Relaxed structures: P63mc CdSe(10-10) on Fm-3m LaP(100)

3 cells of CdSe(10-10) on 5 of LaP(100), with [1-210] along [011]; the film is strained by +1.1% and −1.2% in the plane and +0.1% along its normal. The learned potential PET-MAD placed the film on the substrate, for up to three pairs of terminations. DFT then relaxed up to 6 Å on each side of the interface, with the rest of the substrate held and the rest of the film rigid, and the same atoms of each slab alone.

The strained slab of P63mc CdSe(10-10) alone (36 Cd and 36 Se atoms), relaxed in r2SCAN+rVV10:
72
Lattice="4.2778 0 0 0 21.389 0 0 0 33.6" pbc="T T F"
Se 2.926 5.112 6.603
Se 2.927 12.241 6.601
Se 2.925 19.371 6.604
Cd 2.923 2.738 7.452
Cd 2.923 9.867 7.45
Cd 2.923 16.998 7.451
Cd 0.788 5.784 7.96
Cd 0.788 12.913 7.96
Cd 0.787 20.043 7.96
Se 0.784 1.384 8.084
Se 0.784 8.514 8.083
Se 0.785 15.643 8.083
Se 0.784 4.914 10.504
Se 0.784 12.043 10.504
Se 0.784 19.173 10.505
Cd 0.785 2.26 10.598
Cd 0.785 9.389 10.598
Cd 0.785 16.519 10.597
Se 2.923 1.306 11.804
Cd 2.923 5.775 11.796
Se 2.923 8.436 11.804
Cd 2.923 12.905 11.796
Se 2.923 15.566 11.804
Cd 2.923 20.035 11.796
Cd 2.923 2.21 14.294
Se 2.924 4.869 14.285
Cd 2.923 9.339 14.294
Se 2.924 11.999 14.285
Cd 2.923 16.469 14.294
Se 2.924 19.128 14.285
Cd 0.784 5.775 15.55
Cd 0.784 12.905 15.55
Cd 0.784 20.035 15.55
Se 0.784 1.306 15.558
Se 0.784 8.436 15.558
Se 0.784 15.566 15.558
Cd 0.784 2.21 18.048
Se 0.785 4.869 18.039
Cd 0.784 9.339 18.048
Se 0.785 11.999 18.039
Cd 0.784 16.469 18.048
Se 0.785 19.128 18.039
Se 2.923 1.306 19.312
Cd 2.923 5.775 19.304
Se 2.923 8.436 19.312
Cd 2.923 12.905 19.304
Se 2.923 15.566 19.312
Cd 2.923 20.035 19.304
Cd 2.923 2.21 21.802
Se 2.924 4.869 21.793
Cd 2.923 9.339 21.802
Se 2.924 11.999 21.793
Cd 2.923 16.469 21.802
Se 2.924 19.128 21.793
Cd 0.786 5.82 23.001
Cd 0.786 12.95 23.001
Cd 0.786 20.079 23.001
Se 0.783 1.344 23.094
Se 0.783 8.474 23.094
Se 0.783 15.603 23.094
Se 0.784 4.946 25.516
Se 0.784 12.076 25.516
Se 0.784 19.205 25.516
Cd 0.788 2.217 25.635
Cd 0.788 9.347 25.635
Cd 0.788 16.476 25.635
Cd 2.924 6.306 26.151
Cd 2.924 13.435 26.151
Cd 2.924 20.565 26.151
Se 2.926 1.553 26.998
Se 2.926 8.683 26.998
Se 2.926 15.812 26.998
